Relaxed structures from a DFT study of Ru(cymene) adsorbed on Ru(0001)

They can include metastable forms and reference structures, such as a clean host or a free molecule. Learned potentials proposed many of the starting structures, and made any amorphous part.

A slab (C10H14Ru101), relaxed in rev-vdW-DF2 with the first 50 atoms held:
125
Lattice="13.5531 0 0 -6.7765 11.7373 0 0 0 25" pbc="T T F"
Ru 0 1.565 6
Ru 2.711 1.565 6
Ru 5.421 1.565 6
Ru 8.132 1.565 6
Ru 10.842 1.565 6
Ru -1.355 3.912 6
Ru 1.355 3.912 6
Ru 4.066 3.912 6
Ru 6.777 3.912 6
Ru 9.487 3.912 6
Ru -2.711 6.26 6
Ru 0 6.26 6
Ru 2.711 6.26 6
Ru 5.421 6.26 6
Ru 8.132 6.26 6
Ru -4.066 8.607 6
Ru -1.355 8.607 6
Ru 1.355 8.607 6
Ru 4.066 8.607 6
Ru 6.776 8.607 6
Ru -5.421 10.955 6
Ru -2.711 10.955 6
Ru 0 10.955 6
Ru 2.711 10.955 6
Ru 5.421 10.955 6
Ru 1.355 0.782 8.138
Ru 4.066 0.782 8.138
Ru 6.777 0.782 8.138
Ru 9.487 0.782 8.138
Ru 12.198 0.782 8.138
Ru 0 3.13 8.138
Ru 2.711 3.13 8.138
Ru 5.421 3.13 8.138
Ru 8.132 3.13 8.138
Ru 10.843 3.13 8.138
Ru -1.355 5.477 8.138
Ru 1.355 5.477 8.138
Ru 4.066 5.477 8.138
Ru 6.777 5.477 8.138
Ru 9.487 5.477 8.138
Ru -2.711 7.825 8.138
Ru 0 7.825 8.138
Ru 2.711 7.825 8.138
Ru 5.421 7.825 8.138
Ru 8.132 7.825 8.138
Ru -4.066 10.172 8.138
Ru -1.355 10.172 8.138
Ru 1.355 10.172 8.138
Ru 4.066 10.172 8.138
Ru 6.777 10.172 8.138
Ru -0.001 1.564 10.273
Ru 2.71 1.562 10.282
Ru 5.423 1.563 10.272
Ru 8.129 1.564 10.275
Ru 10.844 1.565 10.278
Ru -1.357 3.913 10.268
Ru 1.356 3.912 10.278
Ru 4.064 3.91 10.268
Ru 6.776 3.913 10.269
Ru 9.487 3.916 10.277
Ru -2.715 6.26 10.272
Ru -0.001 6.262 10.277
Ru 2.71 6.26 10.277
Ru 5.419 6.262 10.274
Ru 8.134 6.26 10.273
Ru -4.068 8.608 10.278
Ru -1.36 8.609 10.283
Ru 1.348 8.609 10.267
Ru 4.068 8.607 10.275
Ru 6.776 8.608 10.287
Ru -5.423 10.954 10.278
Ru -2.713 10.956 10.277
Ru -0.003 10.96 10.271
Ru 2.709 10.957 10.267
Ru 5.422 10.958 10.273
Ru 1.351 0.786 12.344
Ru 4.071 0.78 12.341
Ru 6.776 0.782 12.346
Ru 9.485 0.786 12.339
Ru 12.198 0.785 12.346
Ru 0 3.129 12.342
Ru 2.707 3.105 12.345
Ru 5.425 3.13 12.343
Ru 8.135 3.129 12.338
Ru 10.841 3.131 12.34
Ru -1.356 5.478 12.341
Ru 6.781 5.476 12.342
Ru 9.487 5.478 12.347
Ru -2.712 7.82 12.343
Ru -0.021 7.837 12.346
Ru 8.133 7.819 12.343
Ru -4.067 10.173 12.345
Ru -1.352 10.177 12.342
Ru 1.353 10.176 12.339
Ru 4.068 10.18 12.342
Ru 6.77 10.174 12.344
Ru 1.249 5.419 12.379
Ru 4.184 5.407 12.391
Ru 5.428 7.833 12.355
Ru 2.705 7.968 12.376
Ru 2.764 6.311 14.2
H 2.812 2.929 15.108
H 5.269 3.496 15.074
H 0.99 9.322 15.572
H 0.843 4.539 15.737
H 2.715 9.742 15.686
H 0.239 6.948 15.807
H 4.922 1.946 15.862
C 1.633 5.279 15.877
C 1.285 6.657 15.921
C 4.783 3.033 15.95
C 3.294 3.36 16.014
C 2.985 4.845 16.003
C 2.284 7.66 16.039
H 5.038 5.577 16.084
C 3.985 5.856 16.071
C 3.641 7.235 16.091
H 4.434 7.985 16.113
C 1.923 9.113 16.115
H 5.311 3.371 16.857
H 2.811 1.605 17.199
C 2.644 2.691 17.236
H 1.782 9.409 17.168
H 1.56 2.864 17.273
H 3.085 3.075 18.17

A slab (C10H14Ru101), relaxed in rev-vdW-DF2 with the first 50 atoms held:
125
Lattice="13.5531 0 0 -6.7765 11.7373 0 0 0 25" pbc="T T F"
Ru 0 1.565 6
Ru 2.711 1.565 6
Ru 5.421 1.565 6
Ru 8.132 1.565 6
Ru 10.842 1.565 6
Ru -1.355 3.912 6
Ru 1.355 3.912 6
Ru 4.066 3.912 6
Ru 6.777 3.912 6
Ru 9.487 3.912 6
Ru -2.711 6.26 6
Ru 0 6.26 6
Ru 2.711 6.26 6
Ru 5.421 6.26 6
Ru 8.132 6.26 6
Ru -4.066 8.607 6
Ru -1.355 8.607 6
Ru 1.355 8.607 6
Ru 4.066 8.607 6
Ru 6.776 8.607 6
Ru -5.421 10.955 6
Ru -2.711 10.955 6
Ru 0 10.955 6
Ru 2.711 10.955 6
Ru 5.421 10.955 6
Ru 1.355 0.782 8.138
Ru 4.066 0.782 8.138
Ru 6.777 0.782 8.138
Ru 9.487 0.782 8.138
Ru 12.198 0.782 8.138
Ru 0 3.13 8.138
Ru 2.711 3.13 8.138
Ru 5.421 3.13 8.138
Ru 8.132 3.13 8.138
Ru 10.843 3.13 8.138
Ru -1.355 5.477 8.138
Ru 1.355 5.477 8.138
Ru 4.066 5.477 8.138
Ru 6.777 5.477 8.138
Ru 9.487 5.477 8.138
Ru -2.711 7.825 8.138
Ru 0 7.825 8.138
Ru 2.711 7.825 8.138
Ru 5.421 7.825 8.138
Ru 8.132 7.825 8.138
Ru -4.066 10.172 8.138
Ru -1.355 10.172 8.138
Ru 1.355 10.172 8.138
Ru 4.066 10.172 8.138
Ru 6.777 10.172 8.138
Ru -0.001 1.568 10.267
Ru 2.712 1.568 10.274
Ru 5.42 1.565 10.278
Ru 8.13 1.566 10.277
Ru 10.84 1.57 10.271
Ru -1.358 3.912 10.275
Ru 1.357 3.912 10.278
Ru 4.065 3.911 10.273
Ru 6.775 3.91 10.282
Ru 9.489 3.91 10.272
Ru -2.711 6.261 10.269
Ru 0 6.263 10.277
Ru 2.709 6.26 10.269
Ru 5.422 6.261 10.28
Ru 8.129 6.257 10.267
Ru -4.068 8.609 10.273
Ru -1.353 8.607 10.273
Ru 1.351 8.607 10.272
Ru 4.066 8.61 10.277
Ru 6.776 8.608 10.277
Ru -5.419 10.954 10.275
Ru -2.711 10.955 10.288
Ru -0.002 10.956 10.278
Ru 2.706 10.957 10.283
Ru 5.414 10.956 10.266
Ru 1.358 0.791 12.341
Ru 4.06 0.784 12.344
Ru 6.775 0.783 12.345
Ru 9.491 0.788 12.342
Ru 12.195 0.786 12.339
Ru -0.001 3.134 12.339
Ru 2.711 3.132 12.346
Ru 5.417 3.134 12.344
Ru 8.136 3.127 12.34
Ru 10.842 3.13 12.346
Ru -1.352 5.476 12.339
Ru 1.353 5.478 12.34
Ru 4.066 5.477 12.343
Ru 6.772 5.454 12.344
Ru 9.491 5.477 12.343
Ru -2.705 7.823 12.342
Ru 0 7.825 12.347
Ru 2.711 7.826 12.342
Ru -1.354 10.167 12.343
Ru 1.354 10.167 12.343
Ru 4.045 10.185 12.346
Ru 5.317 7.768 12.383
Ru 8.252 7.752 12.389
Ru -4.06 10.18 12.355
Ru 6.77 10.314 12.373
Ru 6.847 8.658 14.201
H 9.208 5.749 15.043
H 6.726 5.28 15.191
H 12.009 0.03 15.563
H 0.2 0.373 15.647
H 4.867 6.999 15.786
H 4.377 9.436 15.836
H 8.827 4.226 15.868
C 8.736 5.319 15.945
C 5.692 7.704 15.905
C 5.409 9.096 15.938
C 7.024 7.209 16.021
C 6.455 10.053 16.029
C 7.267 5.713 16.06
H -4.444 7.843 16.067
C 8.07 8.171 16.063
C 7.792 9.566 16.069
H -4.933 10.277 16.07
C 6.163 11.522 16.094
H 9.315 5.645 16.825
H 12.827 0.097 17.146
H 6.772 4.023 17.336
C 6.647 5.116 17.335
H 5.572 5.335 17.41
H 7.143 5.519 18.233

A slab (C10H14Ru101), relaxed in rev-vdW-DF2 with the first 50 atoms held:
125
Lattice="13.5531 0 0 -6.7765 11.7373 0 0 0 25" pbc="T T F"
Ru 0 1.565 6
Ru 2.711 1.565 6
Ru 5.421 1.565 6
Ru 8.132 1.565 6
Ru 10.842 1.565 6
Ru -1.355 3.912 6
Ru 1.355 3.912 6
Ru 4.066 3.912 6
Ru 6.777 3.912 6
Ru 9.487 3.912 6
Ru -2.711 6.26 6
Ru 0 6.26 6
Ru 2.711 6.26 6
Ru 5.421 6.26 6
Ru 8.132 6.26 6
Ru -4.066 8.607 6
Ru -1.355 8.607 6
Ru 1.355 8.607 6
Ru 4.066 8.607 6
Ru 6.776 8.607 6
Ru -5.421 10.955 6
Ru -2.711 10.955 6
Ru 0 10.955 6
Ru 2.711 10.955 6
Ru 5.421 10.955 6
Ru 1.355 0.782 8.138
Ru 4.066 0.782 8.138
Ru 6.777 0.782 8.138
Ru 9.487 0.782 8.138
Ru 12.198 0.782 8.138
Ru 0 3.13 8.138
Ru 2.711 3.13 8.138
Ru 5.421 3.13 8.138
Ru 8.132 3.13 8.138
Ru 10.843 3.13 8.138
Ru -1.355 5.477 8.138
Ru 1.355 5.477 8.138
Ru 4.066 5.477 8.138
Ru 6.777 5.477 8.138
Ru 9.487 5.477 8.138
Ru -2.711 7.825 8.138
Ru 0 7.825 8.138
Ru 2.711 7.825 8.138
Ru 5.421 7.825 8.138
Ru 8.132 7.825 8.138
Ru -4.066 10.172 8.138
Ru -1.355 10.172 8.138
Ru 1.355 10.172 8.138
Ru 4.066 10.172 8.138
Ru 6.777 10.172 8.138
Ru -0.004 1.564 10.272
Ru 2.711 1.563 10.277
Ru 5.421 1.566 10.285
Ru 8.13 1.566 10.277
Ru 10.837 1.568 10.282
Ru -1.357 3.916 10.271
Ru 1.355 3.913 10.269
Ru 4.067 3.914 10.274
Ru 6.776 3.912 10.277
Ru 9.486 3.913 10.277
Ru -2.709 6.258 10.272
Ru -0.003 6.259 10.277
Ru 2.713 6.258 10.278
Ru 5.42 6.258 10.274
Ru 8.131 6.259 10.285
Ru -4.067 8.605 10.269
Ru -1.355 8.607 10.268
Ru 1.355 8.61 10.277
Ru 4.065 8.608 10.268
Ru 6.778 8.606 10.276
Ru -5.423 10.956 10.277
Ru -2.711 10.957 10.272
Ru 0.003 10.955 10.273
Ru 2.706 10.954 10.271
Ru 5.419 10.958 10.275
Ru 4.078 0.792 12.35
Ru 6.779 0.777 12.343
Ru 9.481 0.777 12.34
Ru 12.179 0.796 12.346
Ru 0.001 3.134 12.34
Ru 2.711 3.133 12.344
Ru 5.416 3.131 12.344
Ru 8.131 3.13 12.345
Ru 10.845 3.138 12.339
Ru -1.356 5.477 12.347
Ru 1.354 5.479 12.339
Ru 4.065 5.478 12.346
Ru 6.772 5.48 12.343
Ru 9.493 5.478 12.342
Ru -2.707 7.821 12.342
Ru 0.002 7.824 12.339
Ru 2.709 7.825 12.34
Ru 5.421 7.822 12.343
Ru 8.131 7.805 12.347
Ru -1.349 10.169 12.341
Ru 1.356 10.173 12.348
Ru 4.064 10.171 12.342
Ru 1.349 0.914 12.391
Ru -3.941 10.1 12.38
Ru 6.663 10.11 12.38
Ru -5.389 10.938 14.2
H 11.795 1.225 14.99
H 4.815 10.451 15.242
H -2.14 9.668 15.515
H -1.968 11.434 15.65
H 10.326 0.716 15.838
H -4.369 8.571 15.835
H 6.705 8.816 15.808
C 11.423 0.744 15.913
C -4.814 9.563 15.937
C 7.33 9.704 15.92
C -3.964 10.703 16.021
C 6.706 10.984 16.027
C 2.195 0.246 16.066
C 0.78 0.383 16.075
H 2.819 1.141 16.067
H 0.35 1.385 16.081
C -2.473 10.555 16.075
C 5.194 11.069 16.082
H 11.687 1.39 16.766
H -2.147 10.442 17.122
H 3.586 10.442 17.404
C 4.686 10.442 17.392
H 5.025 9.403 17.508
H 5.039 11.017 18.262

A slab (C10H14Ru101), relaxed in rev-vdW-DF2 with the first 50 atoms held:
125
Lattice="13.5531 0 0 -6.7765 11.7373 0 0 0 25" pbc="T T F"
Ru 0 1.565 6
Ru 2.711 1.565 6
Ru 5.421 1.565 6
Ru 8.132 1.565 6
Ru 10.842 1.565 6
Ru -1.355 3.912 6
Ru 1.355 3.912 6
Ru 4.066 3.912 6
Ru 6.777 3.912 6
Ru 9.487 3.912 6
Ru -2.711 6.26 6
Ru 0 6.26 6
Ru 2.711 6.26 6
Ru 5.421 6.26 6
Ru 8.132 6.26 6
Ru -4.066 8.607 6
Ru -1.355 8.607 6
Ru 1.355 8.607 6
Ru 4.066 8.607 6
Ru 6.776 8.607 6
Ru -5.421 10.955 6
Ru -2.711 10.955 6
Ru 0 10.955 6
Ru 2.711 10.955 6
Ru 5.421 10.955 6
Ru 1.355 0.782 8.138
Ru 4.066 0.782 8.138
Ru 6.777 0.782 8.138
Ru 9.487 0.782 8.138
Ru 12.198 0.782 8.138
Ru 0 3.13 8.138
Ru 2.711 3.13 8.138
Ru 5.421 3.13 8.138
Ru 8.132 3.13 8.138
Ru 10.843 3.13 8.138
Ru -1.355 5.477 8.138
Ru 1.355 5.477 8.138
Ru 4.066 5.477 8.138
Ru 6.777 5.477 8.138
Ru 9.487 5.477 8.138
Ru -2.711 7.825 8.138
Ru 0 7.825 8.138
Ru 2.711 7.825 8.138
Ru 5.421 7.825 8.138
Ru 8.132 7.825 8.138
Ru -4.066 10.172 8.138
Ru -1.355 10.172 8.138
Ru 1.355 10.172 8.138
Ru 4.066 10.172 8.138
Ru 6.777 10.172 8.138
Ru 0.002 1.562 10.272
Ru 2.708 1.563 10.275
Ru 5.423 1.564 10.278
Ru 8.131 1.564 10.274
Ru 10.841 1.564 10.284
Ru -1.357 3.909 10.266
Ru 1.356 3.912 10.267
Ru 4.066 3.915 10.277
Ru 6.775 3.912 10.269
Ru 9.488 3.913 10.279
Ru -2.712 6.262 10.277
Ru 0 6.262 10.272
Ru 2.714 6.26 10.273
Ru 5.417 6.26 10.271
Ru 8.131 6.263 10.277
Ru -4.073 8.607 10.268
Ru -1.354 8.605 10.276
Ru 1.355 8.608 10.287
Ru 4.063 8.608 10.278
Ru 6.771 8.61 10.281
Ru -5.424 10.959 10.271
Ru -2.711 10.955 10.269
Ru 0.001 10.957 10.274
Ru 2.709 10.955 10.278
Ru 5.419 10.955 10.277
Ru 1.354 0.783 12.346
Ru 4.066 0.786 12.339
Ru 6.776 0.784 12.346
Ru 9.482 0.785 12.343
Ru 12.204 0.783 12.343
Ru 0.004 3.126 12.341
Ru 2.713 3.128 12.339
Ru 5.42 3.129 12.34
Ru 8.132 3.129 12.343
Ru 10.842 3.11 12.347
Ru 1.364 5.473 12.341
Ru 4.067 5.478 12.348
Ru 6.776 5.478 12.341
Ru 2.711 7.819 12.344
Ru 5.42 7.82 12.343
Ru 8.106 7.837 12.343
Ru -4.065 10.173 12.341
Ru -1.353 10.177 12.342
Ru 1.35 10.175 12.344
Ru 4.065 10.172 12.345
Ru 6.776 10.177 12.34
Ru -1.227 5.4 12.378
Ru 9.381 5.421 12.38
Ru 0.008 7.83 12.355
Ru -2.717 7.955 12.386
Ru -2.636 6.282 14.2
H -3.923 9.809 15.045
H 7.957 7.92 15.129
H -0.81 3.305 15.572
H 0.378 4.625 15.679
H 10.299 3.763 15.823
H 8.458 5.432 15.756
H -5.444 10.257 15.84
C 10.535 4.823 15.93
C 9.484 5.78 15.889
C -4.555 9.617 15.931
C -1.661 5.231 16.039
C -3.813 7.176 16.006
C 8.579 8.153 16.021
C -0.55 4.227 16.112
C -1.395 6.628 16.084
H -0.361 6.975 16.098
C -2.45 7.582 16.064
H -2.199 8.642 16.07
H -3.998 9.936 16.827
H -0.353 3.964 17.165
H 6.834 8.587 17.24
H 7.335 6.883 17.316
C 7.705 7.916 17.264
H 8.274 8.124 18.184
